Relaxed surfaces of LiMn2As2K (P4/nmm)

Miller indices refer to the conventional cell with roughly a = 4.3 Å, c = 13.9 Å. A slab's termination, or an adsorbate's site, needn't be the most stable one. Unless it was free, the lattice is the bulk crystal's, which may come from another functional.

A (001) slab (4 As, 2 K, 2 Li and 4 Mn atoms), relaxed in r2SCAN:
12
Lattice="4.2829 0 0 0 4.2829 0 0 0 27.2306" pbc="T T F"
K 1.071 1.071 7.776
As 3.212 3.212 9.134
Mn 3.212 1.071 10.587
Mn 1.071 3.212 10.587
As 1.071 1.071 12.022
Li 3.212 1.071 13.615
Li 1.071 3.212 13.615
As 3.212 3.212 15.208
Mn 3.212 1.071 16.644
Mn 1.071 3.212 16.644
As 1.071 1.071 18.097
K 3.212 3.212 19.454

A (110) slab (16 As, 8 K, 8 Li and 16 Mn atoms), relaxed in r2SCAN:
48
Lattice="6.0569 0 0 0 14.0102 0 0 0 27.6739" pbc="T T F"
Li 1.511 0.003 7.869
K 2.975 4.23 7.952
K 0.05 9.786 7.954
Mn 5.544 1.322 9.141
As 5.998 3.815 9.059
As 3.084 10.203 9.058
Mn 3.535 12.696 9.141
As 3.033 1.227 9.413
As 6.046 12.79 9.416
Mn 1.521 2.922 10.818
Mn 1.503 11.094 10.818
Mn 4.439 2.978 10.887
Mn 4.643 11.037 10.886
Li 1.513 0.004 11.049
Li 4.54 0.003 11.281
K 6.034 5.903 11.881
K 3.05 8.109 11.879
As 0.045 9.475 12.249
As 2.982 4.538 12.253
As 6.028 1.644 12.439
As 3.056 12.369 12.439
Li 1.514 0 13.768
Mn 1.471 3.172 13.832
Mn 4.5 3.173 13.842
Mn 1.557 10.837 13.831
Mn 4.585 10.838 13.842
Li 4.543 0 13.906
As 3.001 1.641 15.235
As 0.029 12.366 15.235
As 6.012 4.535 15.425
As 3.075 9.473 15.421
K 3.007 5.901 15.795
K 0.023 8.107 15.793
Li 1.517 14.008 16.393
Li 4.544 14.007 16.624
Mn 1.414 2.973 16.787
Mn 1.618 11.033 16.787
Mn 4.554 2.917 16.855
Mn 4.535 11.089 16.856
As 0.011 1.221 18.258
As 3.024 12.783 18.261
Mn 2.522 1.315 18.533
Mn 0.513 12.688 18.533
As 2.973 3.808 18.616
As 0.059 10.196 18.615
K 6.007 4.224 19.72
K 3.082 9.78 19.721
Li 4.546 14.008 19.805

A (110) slab (24 As, 12 K, 12 Li and 24 Mn atoms), relaxed in r2SCAN:
72
Lattice="6.0569 0 0 0 14.0102 0 0 0 33.7308" pbc="T T F"
Li 1.515 0.001 7.892
K 2.978 4.194 7.976
K 0.052 9.816 7.976
Mn 5.53 1.287 9.147
As 6 3.77 9.065
As 3.086 10.241 9.066
Mn 3.556 12.723 9.147
As 6.056 12.796 9.45
As 3.031 1.215 9.451
Mn 1.51 2.879 10.841
Mn 1.519 11.131 10.841
Mn 4.46 2.934 10.911
Mn 4.626 11.077 10.911
Li 1.515 0 11.134
Li 4.543 0 11.338
K 6.039 5.854 11.79
K 3.047 8.156 11.79
As 2.988 4.492 12.234
As 0.041 9.518 12.234
As 6.042 1.608 12.499
As 3.044 12.403 12.499
Mn 1.508 3.115 13.864
Mn 4.498 3.122 13.866
Mn 1.521 10.895 13.864
Mn 4.588 10.889 13.866
Li 1.514 0 13.976
Li 4.543 0 14.047
As 6.037 4.58 15.332
K 3.013 5.931 15.26
K 0.015 8.08 15.26
As 3.049 9.431 15.332
As 3.01 1.659 15.391
As 0.018 12.351 15.391
Li 1.514 0 16.851
Li 4.543 0 16.88
Mn 1.495 3.125 16.864
Mn 4.524 3.125 16.866
Mn 1.533 10.886 16.864
Mn 4.562 10.886 16.866
As 6.039 1.659 18.34
As 3.047 12.351 18.34
As 3.008 4.58 18.399
As 0.02 9.431 18.399
K 6.042 5.93 18.471
K 3.044 8.08 18.47
Li 1.514 0 19.684
Li 4.543 0 19.755
Mn 1.469 3.122 19.865
Mn 4.536 3.115 19.867
Mn 1.559 10.888 19.865
Mn 4.549 10.895 19.867
As 3.013 1.608 21.232
As 0.015 12.402 21.232
As 6.015 4.492 21.497
As 3.069 9.518 21.497
K 3.009 5.854 21.941
K 0.018 8.156 21.94
Li 1.514 0 22.393
Li 4.542 0 22.596
Mn 1.431 2.933 22.819
Mn 1.597 11.076 22.819
Mn 4.538 2.879 22.89
Mn 4.547 11.131 22.89
As 0.001 1.215 24.281
As 3.026 12.795 24.28
Mn 2.501 1.287 24.584
Mn 0.527 12.723 24.584
As 2.971 3.769 24.665
As 0.056 10.241 24.665
Li 4.542 -0.001 25.839
K 6.005 4.194 25.755
K 3.079 9.817 25.755

A (310) slab (32 As, 16 K, 16 Li and 32 Mn atoms), relaxed in r2SCAN with the first 30 atoms held:
96
Lattice="13.5437 0 0 0 14.0102 0 0 0 26.395" pbc="T T F"
Li 1.354 0 11.843
Li 8.126 0 11.843
Mn 1.354 3.034 11.843
Mn 8.126 3.034 11.843
Mn 1.354 10.977 11.843
Mn 8.126 10.977 11.843
As 12.867 1.597 12.52
As 6.095 4.493 12.52
K 12.867 5.835 12.52
K 6.095 8.175 12.52
As 12.867 9.517 12.52
As 6.095 12.414 12.52
Li 4.063 0 13.197
Li 10.835 0 13.197
Mn 4.063 3.034 13.197
Mn 10.835 3.034 13.197
Mn 4.063 10.977 13.197
Mn 10.835 10.977 13.197
As 8.803 1.597 13.875
As 2.032 4.493 13.875
K 8.803 5.835 13.875
K 2.032 8.175 13.875
As 8.803 9.517 13.875
As 2.032 12.414 13.875
Li 0 0 14.552
Li 6.772 0 14.552
Mn 0 3.034 14.552
Mn 6.772 3.034 14.552
Mn 0 10.977 14.552
Mn 6.772 10.977 14.552
K 13.318 3.684 6.883
K 6.326 10.34 6.93
Li 12.219 12.598 8.115
As 4.697 3.708 8.168
Mn 5.431 1.306 8.312
As 11.629 10.026 8.309
As 11.73 1.413 8.5
As 4.867 12.746 8.491
Li 2.85 0.122 9.06
K 7.479 5.277 9.123
Mn 2.694 3.013 9.334
K 0.652 8.404 9.295
Mn 9.633 10.866 9.314
Li 7.417 12.826 9.437
Mn 0.401 1.316 9.642
Mn 2.962 11.543 9.589
Mn 9.739 2.29 9.684
As 0.731 4.439 9.821
As 7.498 9.644 9.774
As 0.732 12.673 9.809
As 7.42 1.458 9.895
Mn 12.205 3.112 10.433
Mn 5.48 10.993 10.447
Mn 5.42 2.953 10.549
Mn 12.223 11.054 10.517
Li 11.866 0.009 10.653
K 3.549 5.945 10.809
K 10.259 8.008 10.788
Li 5.316 13.982 10.754
As 10.142 4.42 11.094
As 3.39 9.577 11.082
As 3.347 1.54 11.259
As 10.108 12.426 11.257
As 4.79 1.585 15.138
As 11.551 12.471 15.136
As 11.509 4.433 15.313
As 4.756 9.59 15.301
Li 9.582 0.029 15.641
K 4.639 6.002 15.606
K 11.349 8.065 15.586
Li 3.032 14.002 15.742
Mn 9.478 11.058 15.846
Mn 2.675 2.956 15.878
Mn 9.418 3.018 15.948
Mn 2.693 10.898 15.962
As 7.478 12.553 16.5
As 0.622 1.337 16.586
As 7.401 4.367 16.621
As 0.623 9.571 16.574
Mn 5.159 11.72 16.711
Mn 11.936 2.467 16.806
Mn 0.954 12.695 16.753
Li 7.481 1.185 16.958
Mn 5.265 3.144 17.081
K 0.702 5.606 17.1
Mn 12.204 10.997 17.061
K 7.419 8.733 17.272
Li 12.048 13.888 17.335
As 10.031 1.265 17.904
As 3.168 12.597 17.895
As 3.269 3.984 18.086
Mn 9.467 12.704 18.083
As 10.201 10.302 18.227
Li 2.679 1.413 18.28
K 8.572 3.67 19.465
K 1.58 10.326 19.512

A (101) slab (12 As, 6 K, 6 Li and 12 Mn atoms, net moment 0.5 μB), relaxed in r2SCAN with the first 12 atoms held:
36
Lattice="4.2829 0 0 0 14.6503 0 0 0 27.113" pbc="T T F"
As 1.071 7.536 11.876
Mn 1.071 0.71 12.028
Mn 3.212 8.932 12.302
As 3.212 2.106 12.455
Li 3.212 11.833 13.189
K 3.212 5.627 13.531
As 1.071 13.36 13.656
Mn 3.212 0.084 14.076
Mn 1.071 8.306 14.35
As 3.212 9.68 14.77
K 1.071 2.763 14.895
Li 1.071 11.207 15.237
K 3.212 6.298 7.052
As 1.071 8.658 7.804
Mn 1.071 1.898 8.119
As 3.212 3.155 8.2
Mn 3.212 9.702 8.406
Li 3.212 13.088 9.244
As 1.071 14.528 9.621
Mn 3.212 1.314 9.997
Mn 1.071 9.436 10.234
K 1.071 4.41 10.472
As 3.212 10.895 10.667
Li 1.071 12.365 11.122
As 1.071 6.213 15.996
Mn 1.071 14.175 16.052
Mn 3.212 7.656 16.362
As 3.212 0.901 16.612
Li 3.212 10.395 17.257
Mn 3.212 13.162 17.265
As 1.071 12.093 17.785
K 3.212 4.642 18.136
Mn 1.071 7.551 18.081
As 3.212 8.424 18.91
K 1.071 0.546 19.294
Li 1.071 10.008 19.334

A (101) slab (12 As, 6 K, 6 Li and 12 Mn atoms, net moment 0.1 μB), relaxed in r2SCAN with the first 12 atoms held:
36
Lattice="4.2829 0 0 0 14.6503 0 0 0 27.113" pbc="T T F"
As 1.071 7.536 11.876
Mn 1.071 0.71 12.028
Mn 3.212 8.932 12.302
As 3.212 2.106 12.455
Li 3.212 11.833 13.189
K 3.212 5.627 13.531
As 1.071 13.36 13.656
Mn 3.212 0.084 14.076
Mn 1.071 8.306 14.35
As 3.212 9.68 14.77
K 1.071 2.763 14.895
Li 1.071 11.207 15.237
K 3.212 6.227 7.031
As 1.071 8.577 7.857
Mn 1.071 1.901 8.125
As 3.212 3.131 8.208
Mn 3.212 9.575 8.466
Li 3.212 13.085 9.222
As 1.071 14.521 9.621
Mn 3.212 1.3 9.993
Mn 1.071 9.463 10.259
K 1.071 4.396 10.468
As 3.212 10.896 10.667
Li 1.071 12.377 11.127
As 1.071 6.214 15.997
Mn 1.071 14.165 16.064
Mn 3.212 7.656 16.363
As 3.212 0.9 16.607
Li 3.212 10.401 17.256
Mn 3.212 13.189 17.35
As 1.071 12.094 17.795
K 3.212 4.645 18.143
Mn 1.071 7.543 18.089
As 3.212 8.425 18.909
K 1.071 0.626 19.281
Li 1.071 10.004 19.334

A (102) slab (12 As, 6 K, 6 Li and 12 Mn atoms, net moment 0.6 μB), relaxed in r2SCAN with the first 12 atoms held:
36
Lattice="4.2829 0 0 0 16.4213 0 0 0 26.1565" pbc="T T F"
Mn 1.071 15.1 11.434
Li 3.212 11.395 11.679
Mn 1.071 7.689 11.923
As 3.212 16.345 12.195
As 1.071 12.757 12.511
As 3.212 8.915 12.673
As 1.071 5.327 12.989
Mn 3.212 13.983 13.261
Li 1.071 10.278 13.506
Mn 3.212 6.572 13.75
K 3.212 3.065 14.116
K 1.071 16.373 14.722
Mn 1.071 0.854 7.992
Li 3.212 13.564 8.168
K 3.212 5.327 8.33
As 3.212 2.019 8.41
Mn 1.071 9.91 8.69
As 1.071 14.911 8.883
As 3.212 11.125 9.056
As 1.071 7.538 9.381
Mn 3.212 16.182 9.609
Li 1.071 12.504 9.861
Mn 3.212 8.727 10.097
K 1.071 2.502 10.957
Mn 1.071 12.952 15.026
Li 3.212 9.007 15.244
Mn 1.071 5.454 15.56
Mn 3.212 11.663 15.945
As 3.212 14.146 15.927
As 1.071 10.504 16.196
As 3.212 6.702 16.369
As 1.071 3.09 16.789
Li 1.071 8.016 17.013
Mn 3.212 4.35 17.176
K 3.212 0.942 18.104
K 1.071 13.123 18.415

A (111) slab (32 As, 16 K, 16 Li and 32 Mn atoms), relaxed in r2SCAN:
96
Lattice="12.1139 0 0 3.0285 14.3338 0 0 0 27.4004" pbc="T T F"
K 9.084 9.878 6.837
K 3.065 9.972 6.838
As 6.074 9.718 8.112
As 12.128 9.887 8.08
Li 12.538 12.461 8.427
Li 5.947 12.381 8.514
Mn 7.703 1.829 8.717
Mn 10.369 2.212 8.665
K 3.004 3.572 8.806
As 8.959 12.339 8.997
As 3.108 12.4 9.064
Mn 5.45 0.432 9.389
Mn 0.44 0.532 9.492
As 9.196 0.404 9.939
As 2.995 0.526 9.929
As 6.031 3.051 9.974
Mn 7.553 10.32 9.96
Mn 4.525 10.388 9.983
Mn 10.565 10.383 9.984
Mn 13.653 10.428 9.964
As 12.129 3.155 10.115
K 12.195 7.227 10.093
K 5.909 7.155 10.215
K 9.007 4.864 10.376
Li 10.522 13.094 10.93
As 2.997 8.55 10.952
As 9.087 8.459 10.962
Li 4.592 13.032 11.109
Li 7.51 13.01 11.114
Li 13.756 13.052 11.065
Mn 7.606 1.716 11.598
Mn 10.595 1.722 11.63
Mn 4.486 1.736 11.655
Mn 1.596 1.754 11.683
As 6.061 11.171 11.931
As 12.103 11.233 11.892
As 6.059 0.033 12.743
As 0.016 0.055 12.784
Mn 4.51 9.404 12.839
Mn 7.569 9.357 12.82
Mn 10.606 9.378 12.827
Mn 13.61 9.417 12.848
As 3.064 2.888 13.425
As 9.073 2.877 13.353
K 3.024 6.306 13.442
K 12.124 4.154 13.539
Li 4.559 12.421 13.701
Li 7.555 12.408 13.699
Li 10.637 12.418 13.666
Li 13.591 12.41 13.735
K 9.075 6.341 13.861
K 6.061 4.188 13.958
As 6.021 7.607 13.975
As 12.126 7.618 14.047
Mn 1.516 1.138 14.58
Mn 4.576 1.09 14.561
Mn 7.589 1.078 14.553
Mn 10.593 1.117 14.573
As 9.07 10.439 14.616
As 3.026 10.462 14.657
As 12.125 13.596 15.508
As 6.053 13.658 15.469
Mn 7.489 8.741 15.717
Mn 4.599 8.759 15.745
Mn 10.605 8.772 15.77
Mn 13.593 8.779 15.802
Li 4.604 11.819 16.286
Li 7.522 11.796 16.292
Li 10.471 11.776 16.336
As 6.088 1.945 16.449
As 12.112 2.036 16.439
Li 13.705 11.735 16.47
K 12.193 5.63 17.025
K 3.176 3.34 17.186
K 9.004 3.268 17.308
As 9.071 7.34 17.285
Mn 4.56 0.107 17.417
Mn 7.546 0.067 17.436
Mn 10.634 0.112 17.417
Mn 1.533 0.174 17.441
As 3.054 7.443 17.426
As 6.09 9.969 17.471
As 12.003 10.09 17.462
Mn 8.645 9.963 17.909
Mn 3.636 10.063 18.012
As 9.006 12.429 18.337
As 3.155 12.489 18.403
K 6.082 6.923 18.595
Mn 10.83 8.283 18.736
Mn 13.496 8.665 18.684
Li 6.167 12.448 18.887
Li 11.69 12.368 18.973
As 9.071 0.608 19.32
As 3.012 0.776 19.288
K 6.021 0.523 20.562
K 12.115 0.616 20.564

A (201) slab (20 As, 10 K, 10 Li and 20 Mn atoms, net moment 1 μB), relaxed in r2SCAN with the first 22 atoms held:
60
Lattice="4.2829 0 0 0 28.3459 0 0 0 25.7908" pbc="T T F"
As 1.071 14.619 11.02
Mn 1.071 1.866 11.237
Mn 3.212 16.039 11.237
As 3.212 3.309 11.457
K 1.071 18.809 11.66
K 3.212 6.949 12.014
As 1.071 22.448 12.217
Mn 1.071 9.718 12.437
Mn 3.212 23.891 12.437
As 3.212 11.139 12.654
Li 1.071 12.717 12.895
Li 3.212 26.89 12.895
As 1.071 0.122 13.137
Mn 3.212 1.543 13.354
Mn 1.071 15.716 13.354
As 3.212 17.158 13.574
K 1.071 4.312 13.777
K 3.212 20.798 14.131
As 1.071 7.952 14.333
Mn 3.212 9.395 14.554
Mn 1.071 23.567 14.554
As 3.212 24.988 14.771
K 3.212 8.535 7.34
As 1.071 23.226 7.913
K 3.212 20.74 8.088
As 3.212 11.81 8.438
Mn 3.212 24.264 8.454
Li 3.212 27.402 8.64
Li 1.071 13.489 8.669
As 1.071 0.733 8.889
K 1.071 4.509 9.019
Mn 1.071 10.792 9.015
Mn 1.071 16.497 9.318
As 3.212 17.681 9.258
Mn 3.212 1.672 9.574
As 1.071 8.541 10.079
Mn 1.071 24.121 10.32
Mn 3.212 9.996 10.393
As 3.212 25.654 10.571
Li 3.212 13.064 10.78
Li 1.071 27.169 10.765
Li 3.212 12.438 15.026
Li 1.071 26.543 15.011
As 1.071 13.953 15.22
Mn 1.071 1.264 15.397
Mn 3.212 15.486 15.471
As 3.212 2.72 15.712
Mn 1.071 9.589 16.217
As 1.071 21.925 16.533
Mn 3.212 23.11 16.473
Mn 3.212 0.469 16.776
K 3.212 6.752 16.772
As 3.212 10.527 16.902
Li 3.212 26.118 17.121
Li 1.071 12.205 17.15
Mn 1.071 15.343 17.337
As 1.071 27.797 17.352
K 1.071 18.867 17.703
As 3.212 16.381 17.878
K 1.071 2.726 18.451

A (201) slab (20 As, 10 K, 10 Li and 20 Mn atoms, net moment 0.3 μB), relaxed in r2SCAN with the first 22 atoms held:
60
Lattice="4.2829 0 0 0 28.3459 0 0 0 25.7908" pbc="T T F"
As 1.071 14.619 11.02
Mn 1.071 1.866 11.237
Mn 3.212 16.039 11.237
As 3.212 3.309 11.457
K 1.071 18.809 11.66
K 3.212 6.949 12.014
As 1.071 22.448 12.217
Mn 1.071 9.718 12.437
Mn 3.212 23.891 12.437
As 3.212 11.139 12.654
Li 1.071 12.717 12.895
Li 3.212 26.89 12.895
As 1.071 0.122 13.137
Mn 3.212 1.543 13.354
Mn 1.071 15.716 13.354
As 3.212 17.158 13.574
K 1.071 4.312 13.777
K 3.212 20.798 14.131
As 1.071 7.952 14.333
Mn 3.212 9.395 14.554
Mn 1.071 23.567 14.554
As 3.212 24.988 14.771
K 3.212 8.439 7.365
As 1.071 23.241 7.952
K 3.212 20.739 8.132
As 3.212 11.806 8.436
Mn 3.212 24.235 8.492
Li 3.212 27.397 8.638
Li 1.071 13.475 8.677
As 1.071 0.727 8.89
Mn 1.071 10.753 8.941
K 1.071 4.501 8.996
Mn 1.071 16.51 9.327
As 3.212 17.681 9.275
Mn 3.212 1.676 9.566
As 1.071 8.544 10.089
Mn 1.071 24.141 10.343
Mn 3.212 10.004 10.379
As 3.212 25.656 10.577
Li 3.212 13.066 10.785
Li 1.071 27.179 10.771
Li 3.212 12.428 15.02
Li 1.071 26.541 15.006
As 1.071 13.951 15.214
Mn 1.071 1.256 15.411
Mn 3.212 15.466 15.448
As 3.212 2.717 15.702
Mn 1.071 9.585 16.225
As 1.071 21.926 16.516
Mn 3.212 23.097 16.464
Mn 3.212 0.508 16.85
K 3.212 6.76 16.795
As 3.212 10.534 16.901
Li 3.212 26.131 17.114
Li 1.071 12.21 17.153
Mn 1.071 15.371 17.298
As 1.071 27.801 17.355
K 1.071 18.868 17.659
As 3.212 16.366 17.839
K 1.071 2.822 18.425

A (100) slab (12 As, 6 K, 6 Li and 12 Mn atoms), relaxed in r2SCAN with the first 12 atoms held:
36
Lattice="4.2829 0 0 0 14.0102 0 0 0 26.2672" pbc="T T F"
Li 1.071 0 12.063
As 3.212 1.597 12.063
Mn 1.071 3.034 12.063
K 3.212 5.835 12.063
As 3.212 9.517 12.063
Mn 1.071 10.977 12.063
Li 3.212 0 14.204
Mn 3.212 3.034 14.204
As 1.071 4.493 14.204
K 1.071 8.175 14.204
Mn 3.212 10.977 14.204
As 1.071 12.414 14.204
K 3.212 5.849 7.493
As 3.212 1.556 7.798
Li 1.071 13.946 7.817
As 3.212 9.288 7.864
Mn 1.071 10.526 7.999
Mn 1.071 2.699 8.199
Mn 3.212 3.049 9.922
As 1.071 4.534 9.883
Mn 3.212 10.885 9.862
As 1.071 12.34 9.864
Li 3.212 13.963 9.929
K 1.071 8.005 10.03
K 3.212 6.006 16.237
Li 1.071 0.047 16.338
Mn 1.071 10.962 16.346
As 3.212 1.67 16.403
Mn 1.071 3.125 16.405
As 3.212 9.476 16.384
Mn 3.212 11.311 18.068
Mn 3.212 3.484 18.268
Li 3.212 0.064 18.45
As 1.071 4.722 18.403
As 1.071 12.454 18.469
K 1.071 8.161 18.774

A (310) slab (32 As, 16 K, 16 Li and 32 Mn atoms, net moment 4 μB), relaxed in r2SCAN with the first 30 atoms held:
96
Lattice="13.5437 0 0 0 14.0102 0 0 0 26.395" pbc="T T F"
As 3.386 1.597 11.843
As 10.158 4.493 11.843
K 3.386 5.835 11.843
K 10.158 8.175 11.843
As 3.386 9.517 11.843
As 10.158 12.414 11.843
Li 1.354 0 12.52
Li 8.126 0 12.52
Mn 1.354 3.034 12.52
Mn 8.126 3.034 12.52
Mn 1.354 10.977 12.52
Mn 8.126 10.977 12.52
As 12.867 1.597 13.197
As 6.095 4.493 13.197
K 12.867 5.835 13.197
K 6.095 8.175 13.197
As 12.867 9.517 13.197
As 6.095 12.414 13.197
Li 4.063 0 13.875
Li 10.835 0 13.875
Mn 4.063 3.034 13.875
Mn 10.835 3.034 13.875
Mn 4.063 10.977 13.875
Mn 10.835 10.977 13.875
As 8.803 1.597 14.552
As 2.032 4.493 14.552
K 8.803 5.835 14.552
K 2.032 8.175 14.552
As 8.803 9.517 14.552
As 2.032 12.414 14.552
K 12.15 3.945 7.409
K 9.384 8.009 7.622
As 2.186 1.657 7.847
As 8.964 4.663 7.957
Li 1.047 13.46 8.023
Li 4.7 1.492 8.356
K 4.813 8.899 8.545
Mn 7.044 3.441 8.694
As 11.552 10.148 8.877
As 4.791 4.337 9.026
As 4.738 12.447 9.137
As 11.494 1.248 9.207
Mn 11.816 12.671 9.16
Mn 7.189 11.971 9.338
Mn 0.34 1.954 9.427
Mn 9.575 3.007 9.78
Mn 2.762 3.123 9.755
Li 9.341 0.043 9.852
Li 2.795 0.153 9.873
Mn 9.511 10.899 9.974
K 0.495 8.273 10.069
Mn 2.843 11.384 10.271
As 0.601 4.335 10.438
As 7.441 9.557 10.397
As 7.456 1.606 10.476
K 7.428 6.038 10.513
As 0.644 12.512 10.48
Mn 5.428 3.004 11.134
Mn 12.081 2.992 11.187
Mn 5.405 10.986 11.192
Mn 12.231 10.978 11.214
Li 5.444 14.006 11.166
Li 12.191 0.053 11.411
Li 6.77 13.958 14.984
Li 13.518 0.004 15.229
Mn 0.012 3.024 15.203
Mn 6.73 3.032 15.181
Mn 6.88 11.019 15.208
Mn 13.533 11.006 15.261
As 4.774 1.498 15.915
K 11.533 7.972 15.882
As 11.505 12.404 15.919
As 11.52 4.453 15.998
As 4.817 9.675 15.957
Mn 2.574 2.626 16.124
K 4.922 5.738 16.326
Mn 9.45 3.112 16.421
Li 2.622 13.858 16.522
Li 9.621 13.968 16.543
Mn 2.655 10.887 16.64
Mn 9.386 11.003 16.615
Mn 5.077 12.056 16.968
Mn 11.772 2.039 17.057
Mn 7.145 1.339 17.235
As 7.467 12.762 17.188
As 0.68 1.563 17.257
As 0.627 9.673 17.369
As 7.409 3.862 17.518
Mn 11.918 10.569 17.701
K 0.605 5.111 17.85
Li 0.718 12.519 18.038
Li 4.37 0.55 18.372
As 9.997 9.347 18.438
As 3.232 12.354 18.548
K 9.577 6.002 18.773
K 6.811 10.065 18.986

A (210) slab (24 As, 12 K, 12 Li and 24 Mn atoms), relaxed in r2SCAN with the first 24 atoms held:
72
Lattice="9.5768 0 0 0 14.0102 0 0 0 26.0945" pbc="T T F"
Li 1.437 0 11.611
Mn 1.437 3.034 11.611
As 6.225 4.493 11.611
K 6.225 8.175 11.611
Mn 1.437 10.977 11.611
As 6.225 12.414 11.611
Li 4.31 0 12.568
As 9.098 1.597 12.568
Mn 4.31 3.034 12.568
K 9.098 5.835 12.568
As 9.098 9.517 12.568
Mn 4.31 10.977 12.568
Li 7.183 0 13.526
Mn 7.183 3.034 13.526
As 2.394 4.493 13.526
K 2.394 8.175 13.526
Mn 7.183 10.977 13.526
As 2.394 12.414 13.526
Li 0.479 0 14.484
As 5.267 1.597 14.484
Mn 0.479 3.034 14.484
K 5.267 5.835 14.484
As 5.267 9.517 14.484
Mn 0.479 10.977 14.484
K 7.497 4.156 7.141
K 4.653 8.268 7.432
As 4.3 12.336 7.835
As 4.338 4.68 7.895
Li 6.819 12.849 7.953
Mn 9.432 11.001 8.186
Li 2.682 0.079 8.622
As 7.362 9.893 8.581
As 7.207 1.426 8.834
Mn 2.583 3.319 8.815
Mn 2.527 11.274 9.055
Mn 0.113 1.661 9.211
K 0.349 7.804 9.416
Mn 5.297 3.095 9.59
As 0.4 4.263 9.584
Mn 5.273 11.014 9.673
As 0.542 12.772 9.67
Li 5.2 0.031 9.752
As 3.34 1.629 10.636
As 3.33 9.499 10.618
Mn 7.994 3.006 10.7
K 3.41 5.958 10.671
Mn 8.198 11.057 10.711
Li 7.982 0.02 10.789
Li 3.511 13.99 15.306
Mn 3.294 2.953 15.383
K 8.082 8.052 15.424
Mn 3.498 11.005 15.394
As 8.162 4.511 15.477
As 8.152 12.381 15.458
Li 6.292 13.98 16.342
As 1.374 1.238 16.425
Mn 6.22 2.997 16.422
As 1.515 9.748 16.51
Mn 6.195 10.916 16.504
K 1.566 6.206 16.678
Mn 1.803 12.35 16.883
Mn 8.965 2.736 17.04
Mn 8.909 10.691 17.28
As 4.285 12.585 17.261
As 4.13 4.118 17.514
Li 8.81 13.931 17.472
Mn 2.06 3.009 17.908
Li 4.673 1.161 18.142
As 7.154 9.33 18.199
As 7.193 1.674 18.26
K 6.839 5.742 18.662
K 3.995 9.855 18.953
